Relaxed structures: Fm-3m Cu(111) on P-4m2 AlGaAs2(100) [zincblende (110)]

16 cells of Cu(111) on 4 of AlGaAs2(100), with [21-3] along [011]; the film is strained by +4.1% and −1.4% in the plane and −0.7% along its normal. The learned potential PET-MAD placed the film on the substrate, for up to three pairs of terminations. DFT then relaxed up to 6 Å on each side of the interface, with the rest of the substrate held and the rest of the film rigid, and the same atoms of each slab alone.

The interface (Al24As48Cu96Ga24), relaxed in r2SCAN+rVV10:
192
Lattice="3.9959 5.6719 0 -11.9877 5.6719 0 0 0 48" pbc="T T F"
As -5.997 4.082 6.823
As -2.001 4.082 6.823
As 1.995 4.082 6.823
As -5.997 9.754 6.823
Ga -7.995 5.254 7.514
Ga -3.999 5.254 7.514
Ga -0.003 5.254 7.514
Ga -7.995 10.925 7.514
Al -5.994 2.846 8.954
Al -1.998 2.846 8.954
Al 1.998 2.847 8.954
Al -5.994 8.518 8.954
As -0.002 1.431 9.072
As -7.994 7.103 9.072
As -3.998 7.103 9.072
As -0.002 7.103 9.072
As -5.991 4.216 11.026
As -1.995 4.216 11.026
As 2.001 4.216 11.026
As -5.991 9.888 11.026
Ga -7.988 5.654 11.07
Ga -3.992 5.654 11.07
Ga 0.004 5.654 11.07
Ga -7.988 11.325 11.07
As 0 1.421 13.048
Al -5.994 2.836 13.048
Al -1.998 2.836 13.048
Al 1.998 2.836 13.048
As -7.992 7.093 13.048
As -3.996 7.093 13.048
As 0 7.093 13.048
Al -5.994 8.508 13.048
Ga 0 0 15.046
As -5.994 4.251 15.046
As -1.998 4.251 15.046
As 1.998 4.251 15.046
Ga -7.992 5.672 15.046
Ga -3.996 5.672 15.046
Ga 0 5.672 15.046
As -5.994 9.923 15.046
As 0 1.421 17.044
Al -5.994 2.836 17.044
Al -1.998 2.836 17.044
Al 1.998 2.836 17.044
As -7.992 7.093 17.044
As -3.996 7.093 17.044
As 0 7.093 17.044
Al -5.994 8.508 17.044
Ga 0 0 19.042
As -5.994 4.251 19.042
As -1.998 4.251 19.042
As 1.998 4.251 19.042
Ga -7.992 5.672 19.042
Ga -3.996 5.672 19.042
Ga 0 5.672 19.042
As -5.994 9.923 19.042
As 0 1.421 21.04
Al -5.994 2.836 21.04
Al -1.998 2.836 21.04
Al 1.998 2.836 21.04
As -7.992 7.093 21.04
As -3.996 7.093 21.04
As 0 7.093 21.04
Al -5.994 8.508 21.04
Ga 0 0 23.038
As -5.994 4.251 23.038
As -1.998 4.251 23.038
As 1.998 4.251 23.038
Ga -7.992 5.672 23.038
Ga -3.996 5.672 23.038
Ga 0 5.672 23.038
As -5.994 9.923 23.038
As -0.002 1.431 25.025
Al -2.026 2.796 25.014
As -7.964 7.122 25.023
As -4.003 7.119 25.015
Al -9.977 8.502 25.032
Al -1.988 8.494 25.03
As -0.018 7.041 25.051
Al -5.983 8.553 25.057
Ga -0.035 0.046 27.041
As -2.068 4.182 27.012
As 2.037 4.218 27.04
As -5.982 4.256 27.005
Ga -0.024 5.517 26.983
Ga -7.938 5.714 27.017
Ga -3.991 5.654 26.956
As -5.978 10.046 27.011
As -0.086 1.543 28.999
Al -6.022 2.904 29.034
As -0.164 6.852 29.018
As -3.98 7.055 28.976
Al -2.245 2.853 29.069
As -7.784 7.119 29.053
Al -9.904 8.513 29.07
Al -5.809 8.757 29.052
Cu -7.231 5.508 30.947
Cu -2.843 4.463 31.04
Cu -0.373 5.251 30.973
Cu 2.11 5.905 31.03
Cu -2.162 6.956 31.042
Cu -3.92 8.745 30.998
Cu 0.566 0.82 31.143
Cu -9.722 4.709 31.056
Cu -4.647 6.174 31.087
Cu -9 7.256 31.149
Cu -8.215 9.733 31.058
Cu -3.609 2.102 31.167
Cu -1.067 2.763 31.183
Cu 1.359 3.502 31.244
Cu -5.445 3.819 31.182
Cu -6.462 7.957 31.214
Cu -0.881 1.238 33.145
Cu -6.923 4.058 33.105
Cu -4.34 4.772 33.134
Cu -1.857 5.506 33.092
Cu -8.65 5.808 33.105
Cu 0.65 6.199 33.097
Cu -6.139 6.474 33.108
Cu -3.619 7.241 33.09
Cu -1.134 7.958 33.136
Cu -5.366 8.979 33.126
Cu -7.115 10.764 33.13
Cu -2.606 3.023 33.16
Cu -0.108 3.767 33.172
Cu 2.41 4.462 33.171
Cu -10.394 7.586 33.154
Cu -7.906 8.296 33.17
Cu -8.356 4.356 35.149
Cu -5.853 5.052 35.149
Cu -5.098 7.534 35.148
Cu -2.604 8.263 35.143
Cu -2.347 1.534 35.166
Cu 0.143 2.253 35.161
Cu -4.103 3.3 35.158
Cu -1.603 4.027 35.163
Cu 0.915 4.743 35.171
Cu 3.419 5.442 35.173
Cu -3.338 5.787 35.155
Cu -10.093 6.128 35.169
Cu -0.84 6.49 35.152
Cu -7.598 6.827 35.157
Cu -9.35 8.62 35.166
Cu -6.837 9.32 35.157
Cu 0.435 0.769 37.183
Cu -3.81 1.833 37.183
Cu -1.313 2.542 37.183
Cu 1.185 3.251 37.183
Cu -5.559 3.605 37.183
Cu -3.061 4.314 37.183
Cu -9.804 4.669 37.183
Cu -0.564 5.023 37.183
Cu -7.307 5.378 37.183
Cu 1.934 5.732 37.183
Cu -4.809 6.087 37.183
Cu -2.312 6.796 37.183
Cu -9.055 7.15 37.183
Cu -6.558 7.859 37.183
Cu -4.06 8.568 37.183
Cu -8.306 9.632 37.183
Cu -1.018 1.085 39.199
Cu -2.766 2.857 39.199
Cu -0.268 3.566 39.199
Cu -7.012 3.921 39.199
Cu 2.229 4.275 39.199
Cu -4.514 4.63 39.199
Cu -2.017 5.339 39.199
Cu -8.76 5.693 39.199
Cu 0.481 6.048 39.199
Cu -6.262 6.402 39.199
Cu -3.765 7.111 39.199
Cu -10.508 7.466 39.199
Cu -1.267 7.82 39.199
Cu -8.011 8.175 39.199
Cu -5.513 8.884 39.199
Cu -7.261 10.656 39.199
Cu -2.464 1.407 41.204
Cu 0.034 2.116 41.204
Cu -4.212 3.179 41.204
Cu -1.715 3.888 41.204
Cu -8.458 4.243 41.204
Cu 0.783 4.597 41.204
Cu -5.96 4.952 41.204
Cu 3.28 5.306 41.204
Cu -3.463 5.661 41.204
Cu -10.206 6.015 41.204
Cu -0.965 6.37 41.204
Cu -7.708 6.724 41.204
Cu -5.211 7.433 41.204
Cu -2.714 8.142 41.204
Cu -9.457 8.497 41.204
Cu -6.959 9.206 41.204

The strained slab of Fm-3m Cu(111) alone (Cu96), relaxed in r2SCAN+rVV10:
96
Lattice="3.9959 5.6719 0 -11.9877 5.6719 0 0 0 24" pbc="T T F"
Cu 0.58 0.91 6.975
Cu -3.666 1.971 6.973
Cu -1.171 2.68 6.974
Cu 1.33 3.393 6.976
Cu -5.416 3.741 6.975
Cu -2.919 4.453 6.974
Cu -9.664 4.803 6.974
Cu -0.421 5.162 6.973
Cu -7.162 5.512 6.975
Cu 2.078 5.871 6.974
Cu -4.665 6.225 6.975
Cu -2.17 6.932 6.975
Cu -8.916 7.28 6.974
Cu -6.418 7.993 6.973
Cu -3.918 8.705 6.974
Cu -8.163 9.769 6.976
Cu -0.877 1.223 8.98
Cu -2.627 2.995 8.98
Cu -0.129 3.704 8.978
Cu -6.874 4.056 8.981
Cu 2.37 4.413 8.981
Cu -4.375 4.766 8.979
Cu -1.875 5.476 8.98
Cu -8.621 5.827 8.979
Cu 0.621 6.186 8.978
Cu -6.124 6.538 8.98
Cu -3.626 7.247 8.98
Cu -10.367 7.603 8.979
Cu -1.129 7.957 8.979
Cu -7.872 8.309 8.979
Cu -5.375 9.018 8.979
Cu -7.122 10.792 8.979
Cu -2.333 1.537 10.993
Cu 0.164 2.247 10.993
Cu -4.082 3.308 10.993
Cu -1.584 4.018 10.994
Cu -8.33 4.371 10.993
Cu 0.913 4.727 10.992
Cu -5.832 5.08 10.993
Cu 3.411 5.438 10.994
Cu -3.334 5.791 10.992
Cu -10.077 6.145 10.993
Cu -0.835 6.5 10.993
Cu -7.579 6.852 10.993
Cu -5.082 7.562 10.993
Cu -2.585 8.27 10.993
Cu -9.328 8.627 10.993
Cu -6.83 9.335 10.994
Cu 0.456 0.787 13.006
Cu -3.789 1.851 13.006
Cu -1.292 2.56 13.006
Cu 1.206 3.269 13.006
Cu -5.537 3.623 13.006
Cu -3.04 4.332 13.006
Cu -9.783 4.687 13.006
Cu -0.543 5.041 13.006
Cu -7.286 5.396 13.006
Cu 1.955 5.75 13.006
Cu -4.788 6.105 13.006
Cu -2.291 6.814 13.006
Cu -9.034 7.168 13.006
Cu -6.536 7.877 13.006
Cu -4.039 8.586 13.006
Cu -8.285 9.65 13.006
Cu -0.997 1.103 15.022
Cu -2.745 2.875 15.022
Cu -0.247 3.584 15.022
Cu -6.99 3.939 15.022
Cu 2.25 4.293 15.022
Cu -4.493 4.648 15.022
Cu -1.996 5.357 15.022
Cu -8.739 5.711 15.022
Cu 0.502 6.066 15.022
Cu -6.241 6.42 15.022
Cu -3.744 7.129 15.022
Cu -10.487 7.484 15.022
Cu -1.246 7.838 15.022
Cu -7.989 8.193 15.022
Cu -5.492 8.902 15.022
Cu -7.24 10.674 15.022
Cu -2.443 1.425 17.027
Cu 0.055 2.134 17.027
Cu -4.191 3.197 17.027
Cu -1.693 3.906 17.027
Cu -8.437 4.261 17.027
Cu 0.804 4.615 17.027
Cu -5.939 4.97 17.027
Cu 3.301 5.324 17.027
Cu -3.442 5.679 17.027
Cu -10.185 6.033 17.027
Cu -0.944 6.388 17.027
Cu -7.687 6.742 17.027
Cu -5.19 7.451 17.027
Cu -2.692 8.16 17.027
Cu -9.436 8.515 17.027
Cu -6.938 9.224 17.027

The interface (Al24As48Cu96Ga24), relaxed in r2SCAN+rVV10:
192
Lattice="3.9959 5.6719 0 -11.9877 5.6719 0 0 0 48" pbc="T T F"
As -0.009 1.241 6.824
As -8.001 6.913 6.824
As -4.005 6.913 6.824
As -0.009 6.913 6.824
Al -2.006 2.427 7.481
Al -9.998 8.099 7.481
Al -6.002 8.099 7.481
Al -2.006 8.099 7.481
Ga 0 0.022 8.971
Ga -7.992 5.694 8.971
Ga -3.996 5.694 8.971
Ga 0 5.694 8.971
As -5.995 4.26 9.063
As -1.999 4.26 9.063
As 1.997 4.26 9.063
As -5.995 9.932 9.063
As -0.003 1.405 11.038
As -7.995 7.076 11.038
As -3.999 7.076 11.038
As -0.003 7.076 11.038
Al -2 2.828 11.063
Al -9.992 8.499 11.063
Al -5.996 8.499 11.063
Al -2 8.5 11.063
Ga 0 0 13.048
As -5.994 4.251 13.048
As -1.998 4.251 13.048
As 1.998 4.251 13.048
Ga -7.992 5.672 13.048
Ga -3.996 5.672 13.048
Ga 0 5.672 13.048
As -5.994 9.923 13.048
As 0 1.421 15.046
Al -5.994 2.836 15.046
Al -1.998 2.836 15.046
Al 1.998 2.836 15.046
As -7.992 7.093 15.046
As -3.996 7.093 15.046
As 0 7.093 15.046
Al -5.994 8.508 15.046
Ga 0 0 17.044
As -5.994 4.251 17.044
As -1.998 4.251 17.044
As 1.998 4.251 17.044
Ga -7.992 5.672 17.044
Ga -3.996 5.672 17.044
Ga 0 5.672 17.044
As -5.994 9.923 17.044
As 0 1.421 19.042
Al -5.994 2.836 19.042
Al -1.998 2.836 19.042
Al 1.998 2.836 19.042
As -7.992 7.093 19.042
As -3.996 7.093 19.042
As 0 7.093 19.042
Al -5.994 8.508 19.042
Ga 0 0 21.04
As -5.994 4.251 21.04
As -1.998 4.251 21.04
As 1.998 4.251 21.04
Ga -7.992 5.672 21.04
Ga -3.996 5.672 21.04
Ga 0 5.672 21.04
As -5.994 9.923 21.04
As 0 1.421 23.038
Al -5.994 2.836 23.038
Al -1.998 2.836 23.038
Al 1.998 2.836 23.038
As -7.992 7.093 23.038
As -3.996 7.093 23.038
As 0 7.093 23.038
Al -5.994 8.508 23.038
Ga 0.014 0.024 25.033
As -2.013 4.25 25.037
As 2.019 4.279 25.022
Ga -7.974 5.646 25.019
Ga -4.023 5.639 25.017
Ga -0.001 5.661 25.033
As -5.995 9.938 25.026
As -6.001 4.196 25.066
As 0.019 1.548 26.957
Al -2.05 2.842 27.04
As -4.05 7.047 27.01
As -7.969 7.095 26.975
Al -2.01 8.386 27.042
Al -9.927 8.543 27.01
Al -5.988 8.509 27.002
As 0.018 7.022 27.06
Ga 0.155 0.341 29.032
As 2.268 4.229 29.041
As -2.108 4.253 29.037
Ga -8.033 5.796 29.026
As -6.005 9.94 28.984
As -6.145 4.062 29.068
Ga 0.088 5.586 29.07
Ga -4.175 5.76 29.087
Cu 0.45 1.923 31.033
Cu -3.666 3.106 31.035
Cu -7.968 4.152 31.042
Cu -9.736 5.934 31.015
Cu -4.662 7.341 31.047
Cu -2.177 8.129 30.989
Cu -9.052 8.381 30.952
Cu -2 1.279 31.062
Cu -7.258 6.686 31.136
Cu -6.458 9.046 31.109
Cu -1.236 3.726 31.166
Cu 1.173 4.479 31.15
Cu -5.407 4.954 31.171
Cu -2.88 5.649 31.151
Cu -0.447 6.391 31.231
Cu -8.268 10.825 31.203
Cu -0.927 2.304 33.134
Cu 1.529 3.007 33.091
Cu -5.143 3.398 33.099
Cu -2.687 4.124 33.145
Cu -6.933 5.163 33.128
Cu -11.166 6.187 33.119
Cu -8.722 6.929 33.089
Cu -6.159 7.633 33.12
Cu -3.67 8.381 33.094
Cu -7.953 9.357 33.109
Cu -5.422 10.114 33.094
Cu -3.386 1.662 33.166
Cu -0.204 4.8 33.159
Cu 2.281 5.505 33.164
Cu -4.409 5.897 33.151
Cu -1.92 6.641 33.156
Cu -6.643 3.693 35.147
Cu -8.404 5.466 35.141
Cu -10.157 7.234 35.141
Cu -7.661 7.928 35.14
Cu -5.152 8.656 35.15
Cu -6.904 10.411 35.145
Cu -0.648 0.854 35.153
Cu -2.382 2.649 35.169
Cu 0.092 3.334 35.165
Cu 2.579 4.032 35.153
Cu -4.153 4.411 35.165
Cu -1.661 5.131 35.158
Cu 0.835 5.826 35.166
Cu -5.909 6.175 35.154
Cu -3.409 6.903 35.157
Cu -0.893 7.614 35.164
Cu -2.121 1.164 37.178
Cu 0.376 1.873 37.178
Cu -3.869 2.936 37.178
Cu -1.372 3.645 37.178
Cu -8.115 4 37.178
Cu 1.125 4.354 37.178
Cu -5.618 4.709 37.178
Cu -3.12 5.418 37.178
Cu -9.863 5.772 37.178
Cu -0.623 6.127 37.178
Cu -7.366 6.481 37.178
Cu -4.868 7.19 37.178
Cu -2.371 7.899 37.178
Cu -9.114 8.254 37.178
Cu -6.617 8.963 37.178
Cu -8.365 10.735 37.178
Cu -1.077 2.188 39.194
Cu 1.421 2.897 39.194
Cu -5.322 3.252 39.194
Cu -2.825 3.961 39.194
Cu -0.327 4.67 39.194
Cu -7.071 5.024 39.194
Cu 2.17 5.379 39.194
Cu -4.573 5.733 39.194
Cu -11.316 6.088 39.194
Cu -2.076 6.442 39.194
Cu -8.819 6.796 39.194
Cu 0.422 7.151 39.194
Cu -6.321 7.505 39.194
Cu -3.824 8.214 39.194
Cu -8.07 9.278 39.194
Cu -5.572 9.987 39.194
Cu -0.775 0.738 41.2
Cu -2.523 2.51 41.2
Cu -0.025 3.219 41.2
Cu -6.768 3.574 41.2
Cu 2.472 3.928 41.2
Cu -4.271 4.283 41.2
Cu -1.774 4.992 41.2
Cu -8.517 5.346 41.2
Cu 0.724 5.701 41.2
Cu -6.019 6.055 41.2
Cu -3.522 6.764 41.2
Cu -10.265 7.119 41.2
Cu -1.024 7.473 41.2
Cu -7.767 7.828 41.2
Cu -5.27 8.537 41.2
Cu -7.018 10.309 41.2
